Relaxed structures from a DFT study of an O vacancy near the interface of amorphous SiO2 on amorphous InGaZnO4

They can include metastable forms and reference structures, such as a clean host or a free molecule. Learned potentials proposed many of the starting structures, and made any amorphous part.

A periodic cell (Ga20In20O149Si35Zn20), relaxed in r2SCAN:
244
Lattice="11 0 0 0 11 0 0 0 26.3236" pbc="T T T"
O 4.679 10.312 -0.002
O 7.544 9.955 0.133
Si 9.229 10.196 0.105
O 6.611 1.883 0.305
O 9.527 0.714 0.38
O 1.599 7.484 0.52
Zn 8.706 2.366 0.591
O 4.439 3.662 0.567
Ga 6.211 0.146 0.718
O 9.661 6.212 0.71
O 6.942 7.178 0.742
O 1.93 2.396 0.779
O 2.037 10.345 0.845
In 5.325 5.809 0.976
Zn 0.457 6.057 1.215
O 9.996 9.2 1.16
In 8.716 7.639 1.874
Ga 1 8.838 1.867
Zn 2.956 3.819 1.999
O 9.003 3.331 2.227
In 1.876 0.969 2.296
O 1.085 4.673 2.367
O 6.034 10.767 2.479
O 4.265 5.372 2.707
Zn 4.603 9.365 2.746
O 2.689 8.451 2.871
Ga 10.66 3.567 2.957
O 10.972 7.407 2.965
O 5.995 2.833 3.147
O 0.728 10.236 3.192
O 0.405 1.976 3.401
O 3.499 10.91 3.357
O 3.118 2.5 3.47
Zn 7.854 2.481 3.519
O 8.162 8.539 3.667
Ga 5.557 4.498 3.798
Zn 3.663 6.977 3.76
O 7.013 5.62 3.945
Zn 7.396 10.284 3.868
In 5.036 1.2 4.023
Zn 0.763 5.871 4.138
O 5.148 8.194 4.249
Ga 2.243 9.827 4.22
O 8.553 0.813 4.251
O 10.344 4.489 4.588
In 10.621 0.572 4.732
In 9.975 8.153 4.75
Zn 6.844 7.392 4.883
O 2.462 6.131 4.995
Ga 2.557 2.195 5.214
O 6.156 10.869 5.29
O 1.758 0.536 5.436
In 8.373 4.924 5.43
O 4.774 4.539 5.467
O 7.281 3.112 5.595
O 2.721 8.989 5.748
O 10.652 9.765 5.781
O 4.261 1.864 5.946
O 8.637 6.956 5.884
Zn 5.03 9.29 5.978
O 0.236 6.962 6.071
O 1.872 3.543 6.324
Ga 3.19 4.955 6.33
In 7.903 1.195 6.38
O 10.091 1.816 6.373
Zn 10.859 3.605 6.409
Ga 1.942 7.502 6.537
Ga 5.652 3.474 6.75
O 6.219 7.907 6.929
O 9.442 4.749 7.339
In 2.024 10.464 7.288
O 3.086 6.378 7.482
Ga 10.013 6.611 7.488
O 8.211 10.452 7.458
Zn 10.072 9.773 7.641
O 4.274 10.127 7.611
Ga 4.523 0.949 7.682
O 6.15 1.802 7.654
O 6.604 4.887 7.671
O 4.019 3.876 7.924
Ga 7.538 8.783 7.864
O 1.587 8.582 8.184
O 2.768 1.235 8.261
Zn 5.628 6.579 8.327
O 9.233 8.088 8.329
Zn 10.351 1.609 8.392
O 8.491 2.188 8.519
Ga 2.395 3.012 8.46
O 0.335 10.958 8.488
Ga 7.975 4.011 8.621
O 0.554 3.213 8.765
O 0.385 6.128 8.756
In 2.301 6.93 9.415
Ga 6.844 1.445 9.462
O 4.371 7.61 9.516
Ga 10.783 4.659 9.65
O 6.856 9.08 9.574
O 5.066 0.697 9.743
In 4.784 9.595 9.736
Zn 4.847 4.095 9.839
O 6.631 3.29 9.954
O 8.954 4.859 9.977
Zn 0.952 9.628 9.978
O 3.139 3.029 10.26
O 6.309 6.094 10.439
O 3.505 5.546 10.611
In 8.403 9.581 10.83
O 2.867 10.098 10.755
O 7.705 0.689 10.939
O 10.341 10.299 10.868
In 3.18 1.109 10.96
O 1.403 7.989 11.088
Ga 7.947 5.855 11.224
O 0.558 4.971 11.314
Ga 4.807 6.728 11.306
O 9.8 2.512 11.421
Zn 2.378 4.255 11.532
O 9.004 7.297 11.66
Ga 10.599 0.883 11.794
In 7.771 2.726 11.791
O 1.299 1.577 11.954
O 4.784 8.483 12.059
In 0.15 6.899 12.329
O 5.749 2.548 12.389
Zn 10.61 3.829 12.595
O 7.641 4.683 12.629
In 2.715 8.915 12.691
O 7.583 9.444 12.758
O 3.641 1.136 13.064
O 4.603 5.729 13.107
O 9.969 0.061 13.403
O 2.203 6.865 13.395
Zn 7.938 0.243 13.466
Si 5.147 1.548 13.548
O 2.481 4.168 13.471
Zn 8.546 7.927 13.529
Ga 5.794 9.203 13.5
O 5.959 0.131 13.614
O 10.26 5.49 13.635
O 10.435 8.388 13.698
O 1.416 10.151 13.759
In 5.985 4.231 13.911
Si 3.137 5.627 13.884
In 1.919 2.025 13.954
O 8.248 2.098 13.987
O 10.893 2.701 14.147
Si 10.875 9.887 14.124
O 6.719 7.836 14.488
O 4.127 9.155 14.533
O 5.17 2.516 14.825
Si 9.489 2.541 14.95
Si 9.79 5.435 15.171
O 8.705 6.635 15.444
O 9.108 4.018 15.532
O 3.424 5.661 15.49
O 6.352 5.349 15.56
Si 7.07 6.745 15.639
O 10.433 10.029 15.699
O 2.174 2.025 15.938
Si 4.109 9.723 16.047
O 0.076 5.679 16.111
O 9.757 1.556 16.207
O 5.391 10.695 16.18
O 7.944 10.764 16.426
O 2.776 10.498 16.486
Si 9.548 0.009 16.613
Si 3.584 5.121 16.997
Si 6.557 0.207 17.134
Si 2.516 0.997 17.089
O 4.411 3.762 17.091
O 6.749 7.382 17.124
O 4.372 8.591 17.197
O 6.369 1.783 17.44
Si 0.575 5.54 17.619
O 2.103 5.013 17.655
Si 5.314 7.476 17.817
Si 4.99 2.522 17.921
O 3.834 1.398 17.973
O 4.452 6.148 17.95
O 1.321 0.914 18.169
O 9.955 10.759 18.158
O 0.488 7.025 18.284
O 10.611 4.564 18.479
O 6.491 10.383 18.554
Si 10.973 0.709 18.99
O 10.161 2.077 19.23
O 5.346 3.071 19.417
O 5.767 7.96 19.461
O 2.527 8.143 19.542
Si 10.376 3.576 19.732
Si 1.067 7.439 19.716
Si 5.842 9.733 19.829
O 4.282 10.012 20.085
O 3.134 4.24 20.255
O 0.352 0.089 20.425
O 0.128 8.484 20.514
Si 4.686 3.977 20.562
O 9.064 4.008 20.593
O 5.386 5.459 20.586
O 1.259 6.125 20.622
O 0.669 3.599 20.709
Si 3.297 8.902 20.744
Si 5.53 6.999 20.92
Si 1.806 4.676 21.05
O 6.661 9.938 21.165
Si 0.62 9.804 21.336
O 4.238 7.777 21.505
O 2.209 9.607 21.686
O 6.856 7.184 21.763
O 4.842 3.248 21.989
Si 8.752 3.991 22.177
O 7.35 3.302 22.544
O 2.167 4.759 22.603
O 6.046 0.99 22.712
O 8.731 5.536 22.706
O 10.861 9.985 22.725
Si 6.729 10.519 22.72
O 9.027 8.157 22.838
Si 7.971 6.955 22.91
Si 5.958 2.583 22.954
O 9.933 3.207 22.953
O 8.322 10.714 22.991
Si 9.45 9.626 23.396
O 6.061 9.482 23.721
Si 1.934 4.862 24.181
O 7.303 6.86 24.385
O 5.54 2.896 24.476
Si 10.476 3.377 24.469
O 0.348 4.771 24.554
O 2.473 6.301 24.671
O 2.63 3.552 24.836
O 0.459 2.154 24.863
O 2.778 9.037 25.04
O 9.657 9.591 24.977
O 2.784 0.825 25.13
O 9.202 3.598 25.439
Si 1.974 2.204 25.5
In 6.161 8.45 25.5
In 8.32 5.545 25.717
Si 2.763 7.534 25.692
Si 3.07 10.406 25.904
Si 5.729 3.163 26.07
O 4.327 7.309 26.17
O 6.671 4.488 26.273

A periodic cell (Ga20In20O149Si35Zn20, charge +2), relaxed in r2SCAN:
244
Lattice="11 0 0 0 11 0 0 0 26.3236" pbc="T T T"
O 4.716 10.242 0.041
O 7.57 9.948 0.149
Si 9.257 10.19 0.116
O 6.616 1.885 0.345
O 9.559 0.696 0.442
O 1.567 7.457 0.542
O 4.498 3.736 0.567
Ga 6.239 0.138 0.737
Zn 8.718 2.328 0.66
O 9.545 6.226 0.675
O 2.011 2.379 0.794
O 6.729 7.353 0.937
O 2.061 10.323 0.865
In 5.332 5.791 0.967
Zn 0.348 6.069 1.237
O 9.993 9.17 1.173
In 8.619 7.684 1.797
Ga 1.028 8.809 1.882
Zn 2.952 3.816 2.011
In 1.882 0.951 2.303
O 8.99 3.324 2.268
O 1.046 4.665 2.34
O 6.047 10.752 2.494
O 4.29 5.373 2.709
Zn 4.623 9.361 2.781
O 2.73 8.437 2.878
Ga 10.658 3.543 2.977
O 10.98 7.368 2.958
O 5.982 2.808 3.158
O 0.743 10.198 3.196
O 0.386 1.938 3.377
O 3.507 10.905 3.365
O 3.099 2.499 3.484
Zn 7.843 2.472 3.558
O 8.171 8.528 3.625
Ga 5.552 4.473 3.813
Zn 3.675 6.963 3.793
O 7.009 5.589 3.94
Zn 7.404 10.268 3.895
In 5.037 1.182 4.049
Zn 0.766 5.838 4.155
Ga 2.254 9.821 4.234
O 8.549 0.8 4.275
O 5.167 8.172 4.266
O 10.344 4.468 4.597
In 10.624 0.559 4.741
In 9.975 8.128 4.712
Zn 6.851 7.369 4.889
O 2.466 6.101 4.99
Ga 2.562 2.177 5.237
O 6.144 10.833 5.291
O 1.759 0.512 5.436
In 8.368 4.91 5.442
O 4.774 4.526 5.475
O 7.288 3.099 5.582
O 2.727 8.966 5.749
O 10.619 9.741 5.748
O 8.626 6.944 5.819
O 4.266 1.849 5.95
O 0.232 6.951 6.046
Zn 5.038 9.266 6.014
O 1.872 3.536 6.315
Ga 3.191 4.942 6.348
In 7.934 1.209 6.415
O 10.109 1.806 6.377
Zn 10.868 3.596 6.451
Ga 1.931 7.492 6.548
Ga 5.647 3.471 6.77
O 6.238 7.899 6.955
O 9.446 4.757 7.319
In 2.039 10.446 7.308
O 8.226 10.441 7.44
O 3.069 6.369 7.485
Ga 10.038 6.593 7.488
O 6.152 1.797 7.645
Zn 10.088 9.748 7.63
O 4.27 10.117 7.624
Ga 4.522 0.939 7.711
O 6.622 4.884 7.652
O 4.018 3.867 7.928
Ga 7.545 8.793 7.894
O 2.755 1.238 8.23
O 1.563 8.568 8.17
O 9.239 8.065 8.281
Zn 10.352 1.592 8.421
Zn 5.677 6.586 8.39
O 8.495 2.199 8.499
Ga 2.393 3.005 8.48
O 0.332 10.939 8.481
Ga 7.97 4.014 8.641
O 0.547 3.216 8.75
O 0.404 6.107 8.74
In 2.305 6.938 9.427
Ga 6.827 1.462 9.461
O 4.369 7.618 9.526
O 6.872 9.091 9.599
O 5.045 0.705 9.728
Ga 10.789 4.66 9.666
In 4.79 9.595 9.783
Zn 4.837 4.083 9.876
O 6.627 3.299 9.95
O 8.96 4.89 9.957
Zn 0.934 9.64 10.016
O 3.126 3.021 10.266
O 6.309 6.107 10.433
O 3.511 5.54 10.608
O 2.859 10.104 10.762
O 7.681 0.696 10.902
In 8.379 9.625 10.909
O 10.322 10.333 10.874
In 3.165 1.112 11.004
O 1.397 7.992 11.088
Ga 7.949 5.854 11.235
O 0.557 4.976 11.321
Ga 4.805 6.724 11.332
O 9.784 2.518 11.425
Zn 2.376 4.261 11.549
O 8.987 7.308 11.678
Ga 10.588 0.898 11.841
In 7.755 2.679 11.835
O 1.289 1.594 11.972
O 4.787 8.498 12.067
O 5.726 2.536 12.38
In 0.15 6.909 12.351
Zn 10.589 3.84 12.605
O 7.631 4.663 12.615
In 2.717 8.919 12.729
O 7.592 9.465 12.832
O 3.628 1.13 13.086
O 4.606 5.735 13.105
O 9.957 0.06 13.432
O 2.21 6.868 13.395
O 2.486 4.174 13.478
Ga 5.782 9.203 13.541
O 5.948 0.134 13.642
Si 5.137 1.549 13.56
O 10.254 5.5 13.641
Zn 8.544 7.915 13.566
Zn 7.934 0.212 13.687
O 10.438 8.393 13.713
O 1.41 10.162 13.762
In 5.99 4.234 13.928
Si 3.143 5.631 13.899
In 1.912 2.04 13.983
O 8.241 2.103 14.017
O 10.881 2.706 14.149
Si 10.875 9.89 14.152
O 6.691 7.82 14.498
O 4.109 9.157 14.56
O 5.169 2.527 14.826
Si 9.489 2.558 14.975
Si 9.79 5.451 15.184
O 8.7 6.652 15.436
O 9.105 4.035 15.542
O 3.439 5.657 15.5
O 6.362 5.339 15.577
Si 7.062 6.743 15.657
O 10.434 10.038 15.725
O 2.174 2.024 15.957
O 0.076 5.689 16.12
Si 4.093 9.718 16.085
O 9.761 1.568 16.224
O 5.387 10.677 16.207
O 7.939 10.782 16.401
O 2.761 10.496 16.526
Si 9.547 0.023 16.636
Si 3.589 5.112 17.012
Si 2.495 1.001 17.121
O 4.414 3.751 17.104
O 6.747 7.38 17.14
Si 6.555 0.196 17.155
O 4.368 8.581 17.229
O 6.356 1.768 17.46
Si 0.579 5.537 17.629
O 2.105 5.002 17.659
Si 5.315 7.465 17.843
Si 4.98 2.512 17.945
O 3.814 1.398 18.005
O 4.458 6.135 17.97
O 1.278 0.953 18.181
O 9.921 10.788 18.187
O 0.5 7.017 18.299
O 10.609 4.562 18.487
O 6.522 10.365 18.575
Si 10.941 0.739 19.023
O 10.109 2.096 19.297
O 5.347 3.06 19.44
O 5.794 7.943 19.493
O 2.543 8.118 19.564
Si 1.076 7.431 19.731
Si 10.381 3.602 19.761
Si 5.857 9.718 19.846
O 4.296 9.998 20.089
O 3.159 4.263 20.296
O 0.342 0.101 20.444
O 0.135 8.487 20.514
Si 4.707 3.974 20.585
O 5.42 5.45 20.61
O 0.696 3.583 20.704
O 9.121 4.123 20.674
O 1.25 6.122 20.654
Si 3.307 8.895 20.756
Si 5.543 6.989 20.951
Si 1.811 4.675 21.064
O 6.652 9.911 21.204
Si 0.626 9.805 21.333
O 4.254 7.776 21.53
O 2.215 9.612 21.688
O 6.848 7.138 21.854
O 4.876 3.243 22.015
Si 8.78 3.969 22.238
O 7.401 3.214 22.536
O 2.131 4.728 22.631
O 10.859 9.962 22.725
O 6.03 0.955 22.788
Si 6.717 10.485 22.755
O 9.041 8.107 22.913
Si 5.984 2.557 22.967
O 9.978 3.173 22.98
O 8.665 5.463 22.963
Si 7.942 6.951 23.014
O 8.31 10.668 23.034
Si 9.465 9.602 23.415
O 6.05 9.442 23.761
Si 1.938 4.826 24.206
O 5.617 2.937 24.496
Si 10.532 3.282 24.492
O 7.309 6.901 24.52
O 0.361 4.699 24.636
O 2.442 6.273 24.7
O 2.672 3.527 24.849
O 0.527 2.074 24.885
O 9.702 9.602 24.996
O 2.788 9.005 25.071
O 2.873 0.798 25.169
Si 2.043 2.171 25.513
O 9.248 3.481 25.463
In 8.428 5.409 25.547
In 6.101 8.469 25.552
Si 2.737 7.5 25.714
Si 3.1 10.367 25.929
Si 5.79 3.193 26.085
O 4.295 7.26 26.189
O 6.757 4.511 26.319

A periodic cell (Ga20In20O149Si35Zn20, charge +2), relaxed in HSE06:
244
Lattice="11 0 0 0 11 0 0 0 26.3236" pbc="T T T"
Si 9.092 10.194 0.031
O 9.404 0.718 0.216
O 6.52 1.931 0.351
O 4.43 3.783 0.529
Zn 8.673 2.35 0.627
O 1.581 7.46 0.561
Ga 6.151 0.169 0.676
O 1.975 2.357 0.789
O 9.436 6.255 0.765
In 5.23 5.818 0.91
O 6.581 7.412 0.904
O 2.085 10.306 0.879
O 9.68 9.268 1.214
Zn 0.257 6.144 1.301
In 8.428 7.757 1.756
Zn 2.92 3.814 2.003
Ga 1.285 8.754 1.971
In 1.911 0.937 2.303
O 9.007 3.293 2.255
O 1.021 4.674 2.318
O 6.087 10.743 2.443
O 4.333 5.379 2.714
Zn 4.722 9.363 2.844
O 2.903 8.44 2.914
Ga 10.674 3.519 2.958
O 0.152 7.405 2.975
O 5.996 2.802 3.185
O 0.842 10.164 3.193
O 0.37 1.89 3.33
O 3.559 10.926 3.377
O 3.073 2.501 3.477
Zn 7.862 2.468 3.557
O 8.176 8.499 3.656
Ga 5.581 4.475 3.817
Zn 3.767 6.947 3.863
Zn 7.459 10.278 3.868
O 7.041 5.57 3.982
In 5.079 1.179 4.062
Zn 0.831 5.803 4.162
O 8.578 0.809 4.287
O 5.235 8.166 4.335
Ga 2.324 9.874 4.286
O 10.384 4.441 4.585
In 10.647 0.56 4.738
In 10.025 8.104 4.653
Zn 6.915 7.35 4.941
O 2.519 6.085 5.011
Ga 2.593 2.168 5.24
O 6.188 10.834 5.266
O 1.78 0.503 5.444
In 8.431 4.891 5.429
O 4.798 4.501 5.484
O 7.332 3.102 5.599
O 10.594 9.735 5.687
O 8.712 6.915 5.8
O 2.747 8.966 5.771
O 4.285 1.822 5.937
O 0.278 6.961 6.028
Zn 5.12 9.274 6.048
O 1.902 3.526 6.31
In 7.969 1.216 6.418
O 10.142 1.792 6.379
Ga 3.223 4.924 6.373
Zn 10.9 3.583 6.463
Ga 1.966 7.482 6.559
Ga 5.697 3.486 6.779
O 6.311 7.906 7.002
O 9.478 4.757 7.316
In 2.075 10.436 7.331
O 3.082 6.352 7.504
Ga 10.068 6.599 7.453
O 8.252 10.464 7.455
O 6.17 1.804 7.638
Zn 10.115 9.749 7.575
O 4.307 10.126 7.629
Ga 4.541 0.95 7.708
O 6.644 4.88 7.682
O 4.034 3.841 7.933
Ga 7.598 8.819 7.936
O 2.773 1.232 8.207
O 1.608 8.565 8.179
O 9.284 8.071 8.256
Zn 10.375 1.582 8.426
Zn 5.741 6.608 8.436
O 8.512 2.203 8.495
Ga 2.411 2.987 8.494
O 0.352 10.917 8.472
Ga 7.998 4.011 8.648
O 0.429 6.117 8.728
O 0.57 3.22 8.752
In 2.331 6.945 9.432
Ga 6.833 1.48 9.454
O 4.39 7.634 9.548
O 6.902 9.12 9.627
O 5.056 0.71 9.722
Ga 10.814 4.678 9.653
In 4.807 9.608 9.778
Zn 4.846 4.06 9.873
O 6.647 3.302 9.959
O 8.987 4.881 9.958
Zn 0.935 9.633 10.032
O 3.132 2.998 10.278
O 6.344 6.136 10.449
O 3.543 5.538 10.6
O 2.889 10.11 10.78
O 7.683 0.72 10.89
In 8.38 9.695 10.941
O 10.329 10.357 10.889
In 3.188 1.107 11.051
O 1.412 7.982 11.097
Ga 7.978 5.839 11.242
O 0.569 4.976 11.318
Ga 4.827 6.726 11.338
O 9.8 2.494 11.463
Zn 2.392 4.275 11.541
O 9.018 7.274 11.706
In 7.776 2.66 11.849
Ga 10.62 0.893 11.895
O 1.319 1.577 12.019
O 4.795 8.482 12.096
O 5.756 2.525 12.391
In 0.158 6.904 12.359
Zn 10.602 3.837 12.612
O 7.643 4.641 12.608
In 2.733 8.896 12.737
O 7.607 9.469 12.847
O 3.655 1.156 13.116
O 4.623 5.719 13.106
O 2.234 6.854 13.389
O 9.98 0.032 13.463
O 2.509 4.171 13.474
Si 5.171 1.552 13.576
Zn 8.557 7.907 13.567
Ga 5.795 9.198 13.556
O 5.967 0.131 13.658
O 10.278 5.49 13.656
O 10.451 8.372 13.734
Zn 7.952 0.192 13.771
O 1.426 10.11 13.778
In 6.016 4.237 13.927
Si 3.165 5.624 13.9
In 1.946 2.075 14.01
O 8.277 2.088 14.029
O 10.907 2.702 14.16
Si 10.896 9.86 14.178
O 6.72 7.833 14.526
O 4.129 9.157 14.572
O 5.218 2.538 14.83
Si 9.519 2.547 14.985
Si 9.806 5.44 15.194
O 8.713 6.634 15.445
O 3.448 5.644 15.499
O 9.131 4.021 15.552
O 6.375 5.346 15.564
Si 7.082 6.741 15.669
O 10.44 10.015 15.746
O 2.175 1.993 15.977
O 0.082 5.69 16.134
Si 4.112 9.713 16.094
O 9.791 1.553 16.227
O 5.396 10.682 16.212
O 7.948 10.798 16.406
O 2.782 10.48 16.546
Si 9.561 0.015 16.647
Si 3.591 5.108 17.012
Si 2.504 0.979 17.143
O 4.405 3.742 17.108
Si 6.561 0.196 17.164
O 6.765 7.356 17.158
O 4.397 8.573 17.225
O 6.355 1.762 17.483
Si 0.582 5.545 17.64
O 2.107 5.016 17.655
Si 5.328 7.451 17.845
O 3.818 1.393 18.02
Si 4.977 2.51 17.955
O 4.463 6.129 17.961
O 1.294 0.912 18.207
O 9.923 10.786 18.198
O 0.494 7.024 18.305
O 10.617 4.571 18.501
O 6.522 10.341 18.562
Si 10.946 0.73 19.035
O 10.136 2.101 19.282
O 5.34 3.073 19.441
O 5.774 7.933 19.496
O 2.522 8.152 19.557
Si 1.069 7.444 19.733
Si 10.363 3.605 19.762
Si 5.847 9.708 19.834
O 4.292 10.002 20.086
O 3.113 4.215 20.264
O 0.313 0.1 20.466
O 0.126 8.486 20.524
Si 4.661 3.958 20.582
O 9.072 4.092 20.64
O 5.343 5.446 20.632
O 1.271 6.134 20.643
O 0.644 3.615 20.748
Si 3.288 8.915 20.752
Si 5.498 6.984 20.954
Si 1.797 4.677 21.055
O 6.655 9.93 21.172
Si 0.605 9.803 21.348
O 4.221 7.788 21.522
O 2.199 9.629 21.687
O 6.802 7.122 21.852
O 4.803 3.203 22
Si 8.712 3.952 22.201
O 7.317 3.228 22.482
O 2.164 4.738 22.61
O 10.831 9.943 22.737
Si 6.686 10.476 22.729
O 6.011 0.95 22.794
O 9.02 8.08 22.845
Si 5.929 2.549 22.95
O 8.623 5.446 22.908
O 9.869 3.121 22.965
Si 7.923 6.929 22.983
O 8.272 10.628 23.04
Si 9.428 9.559 23.4
O 5.965 9.416 23.671
Si 1.869 4.835 24.166
O 5.568 2.952 24.475
Si 10.452 3.299 24.454
O 0.282 4.713 24.517
O 7.32 6.912 24.503
O 2.318 6.297 24.667
O 0.443 2.109 24.894
O 2.579 3.55 24.858
O 2.702 9.022 25.035
O 9.624 9.498 24.984
O 2.758 0.803 25.136
Si 1.959 2.184 25.507
O 9.201 3.552 25.455
In 6.016 8.489 25.467
In 8.383 5.45 25.585
Si 2.673 7.514 25.66
Si 3.041 10.381 25.886
Si 5.726 3.23 26.059
O 4.239 7.253 26.07
O 6.683 4.555 26.291
O 7.407 9.998 26.29
O 4.651 10.281 26.279

A periodic cell (Ga20In20O149Si35Zn20, charge +1, net moment 1 μB), relaxed in HSE06:
244
Lattice="11 0 0 0 11 0 0 0 26.3236" pbc="T T T"
O 6.805 4.559 0.048
O 7.546 9.984 0.122
Si 9.236 10.165 0.154
O 6.575 1.898 0.379
O 4.531 3.801 0.529
O 1.536 7.403 0.521
O 9.578 0.618 0.631
Zn 8.699 2.249 0.613
Zn 0.365 5.751 0.602
Ga 6.184 0.144 0.706
O 2.078 2.357 0.783
O 9.46 6.097 0.886
O 2.044 10.306 0.851
In 5.352 5.826 0.962
O 6.658 7.45 1.025
O 9.944 9.066 1.137
In 8.6 7.619 1.863
Ga 0.943 8.705 1.891
Zn 2.951 3.812 1.97
O 8.996 3.27 2.22
O 1.009 4.687 2.187
In 1.841 0.921 2.26
O 5.995 10.758 2.466
O 4.294 5.387 2.698
Zn 4.583 9.359 2.767
Ga 10.656 3.571 2.893
O 2.688 8.422 2.867
O 10.932 7.458 3.05
O 5.959 2.815 3.195
O 0.706 10.207 3.156
O 0.399 1.976 3.358
O 3.462 10.898 3.364
O 3.089 2.498 3.453
Zn 7.825 2.487 3.507
O 8.136 8.549 3.643
Ga 5.529 4.486 3.814
Zn 3.638 6.957 3.787
O 6.989 5.595 3.927
Zn 0.781 5.888 3.888
Zn 7.375 10.3 3.852
In 4.987 1.184 4.019
Ga 2.2 9.803 4.192
O 8.514 0.831 4.272
O 5.116 8.18 4.279
O 10.346 4.514 4.516
In 10.596 0.595 4.689
In 9.935 8.149 4.757
Zn 6.823 7.383 4.856
O 2.38 6.106 4.958
Ga 2.518 2.177 5.188
O 6.114 10.863 5.258
O 1.707 0.528 5.416
In 8.399 4.942 5.375
O 4.738 4.562 5.476
O 7.28 3.171 5.602
O 2.622 8.984 5.74
O 10.521 9.81 5.729
O 8.57 6.954 5.818
O 4.217 1.855 5.91
Zn 5.034 9.294 5.987
O 0.165 7.017 6.114
O 10.083 1.855 6.329
O 1.843 3.535 6.278
Zn 10.851 3.648 6.346
Ga 3.123 4.952 6.306
In 7.91 1.258 6.379
Ga 1.868 7.504 6.544
Ga 5.634 3.529 6.762
O 6.213 7.942 6.976
O 9.427 4.789 7.298
In 1.985 10.47 7.274
O 2.977 6.357 7.467
Ga 10.001 6.622 7.521
O 8.158 10.513 7.461
Ga 4.484 0.969 7.639
O 6.109 1.838 7.61
Zn 10.023 9.814 7.603
O 4.237 10.145 7.578
O 6.572 4.907 7.707
O 3.975 3.87 7.914
Ga 7.513 8.847 7.889
O 2.729 1.24 8.199
O 1.585 8.608 8.211
O 9.197 8.116 8.27
Zn 10.345 1.644 8.354
Zn 5.705 6.623 8.412
O 8.465 2.224 8.461
Ga 2.376 2.998 8.474
O 0.294 10.965 8.46
Ga 7.961 4.03 8.611
O 0.546 3.241 8.755
O 0.356 6.159 8.798
Ga 6.79 1.489 9.41
In 2.3 6.949 9.418
O 4.358 7.63 9.53
O 6.836 9.125 9.598
O 5.022 0.713 9.688
Ga 10.786 4.671 9.669
In 4.743 9.618 9.693
Zn 4.813 4.069 9.83
O 6.612 3.305 9.946
O 8.953 4.86 9.953
Zn 0.918 9.621 9.993
O 3.11 3.002 10.267
O 6.329 6.153 10.454
O 3.519 5.545 10.594
O 7.66 0.728 10.843
O 2.873 10.104 10.766
In 8.338 9.706 10.874
O 10.307 10.324 10.874
In 3.182 1.103 11.018
O 1.404 7.976 11.109
Ga 7.957 5.83 11.236
O 0.551 4.953 11.332
Ga 4.807 6.726 11.329
O 9.79 2.476 11.462
Zn 2.384 4.272 11.54
O 9.019 7.245 11.699
In 7.762 2.663 11.804
Ga 10.612 0.868 11.864
O 1.311 1.548 12.007
O 4.766 8.459 12.118
O 5.763 2.508 12.39
In 0.149 6.884 12.354
Zn 10.587 3.816 12.621
O 7.638 4.626 12.601
In 2.718 8.881 12.721
O 7.585 9.469 12.793
O 3.657 1.145 13.092
O 4.617 5.7 13.104
O 9.979 0.017 13.446
O 2.228 6.839 13.399
O 2.504 4.157 13.475
Zn 8.552 7.922 13.526
Si 5.168 1.54 13.571
Ga 5.788 9.186 13.553
O 5.963 0.12 13.673
Zn 7.95 0.193 13.714
O 10.278 5.473 13.664
O 10.443 8.359 13.726
O 1.426 10.092 13.783
In 6.016 4.227 13.921
Si 3.161 5.609 13.902
In 1.945 2.053 13.991
O 8.279 2.077 14.026
O 10.911 2.68 14.164
Si 10.891 9.847 14.166
O 6.767 7.845 14.526
O 4.148 9.142 14.602
O 5.207 2.532 14.823
Si 9.52 2.529 14.986
Si 9.823 5.424 15.206
O 6.383 5.358 15.547
O 3.454 5.635 15.503
O 8.739 6.617 15.48
O 9.145 4.004 15.56
Si 7.112 6.741 15.67
O 10.434 9.999 15.733
O 2.209 1.977 15.956
O 0.117 5.665 16.13
Si 4.134 9.706 16.118
O 9.793 1.534 16.229
O 5.408 10.686 16.243
O 7.955 10.781 16.444
O 2.8 10.469 16.569
Si 9.568 10.996 16.65
Si 3.619 5.112 17.017
Si 2.523 0.979 17.138
O 4.437 3.748 17.112
Si 6.574 0.2 17.193
O 6.79 7.356 17.159
O 4.428 8.578 17.262
O 6.369 1.77 17.495
Si 0.605 5.507 17.64
O 2.143 5.009 17.677
Si 5.364 7.452 17.867
O 3.827 1.405 18.027
Si 4.992 2.516 17.968
O 4.496 6.131 17.966
O 1.3 0.933 18.187
O 9.959 10.748 18.191
O 0.482 6.97 18.336
O 10.646 4.494 18.455
O 6.534 10.372 18.608
Si 10.97 0.701 19.031
O 10.13 2.049 19.303
O 5.351 3.075 19.453
O 5.835 7.941 19.516
O 2.525 8.072 19.577
Si 10.437 3.554 19.745
Si 1.063 7.381 19.767
Si 5.854 9.712 19.865
O 4.284 9.955 20.072
O 0.375 0.05 20.44
O 3.231 4.316 20.422
O 0.135 8.445 20.547
O 0.791 3.512 20.622
Si 4.784 3.999 20.623
O 5.517 5.463 20.601
O 9.214 4.108 20.668
O 1.242 6.074 20.682
Si 3.304 8.853 20.75
Si 5.582 6.996 20.983
Si 1.817 4.636 21.111
O 6.619 9.934 21.226
Si 0.639 9.767 21.35
O 4.254 7.742 21.518
O 2.227 9.57 21.693
O 6.825 7.198 21.944
O 5.019 3.269 22.037
Si 8.883 4.006 22.242
O 7.562 3.132 22.516
O 1.964 4.646 22.701
O 10.88 9.953 22.736
O 6.072 0.966 22.842
Si 6.74 10.491 22.779
O 8.629 5.495 22.882
Si 6.125 2.57 22.991
O 10.162 3.413 23.019
O 9.05 8.123 22.958
O 8.338 10.672 22.995
Si 7.955 6.963 23.072
Si 9.48 9.619 23.431
O 6.099 9.443 23.788
Si 2.892 4.868 23.998
O 5.743 2.999 24.498
Si 10.453 3.405 24.619
O 7.401 6.876 24.601
O 2.38 6.252 24.713
O 2.729 3.503 24.852
O 0.498 2.221 24.962
O 9.71 9.692 25.004
O 2.775 0.779 25.119
O 2.754 8.994 25.057
O 10.828 4.877 25.197
O 8.967 3.209 25.286
Si 2.032 2.193 25.499
In 8.577 5.31 25.583
In 6.132 8.452 25.565
Si 2.719 7.492 25.703
Si 3.052 10.367 25.902
Si 5.85 3.248 26.096
O 4.286 7.26 26.161
O 4.673 10.271 26.318
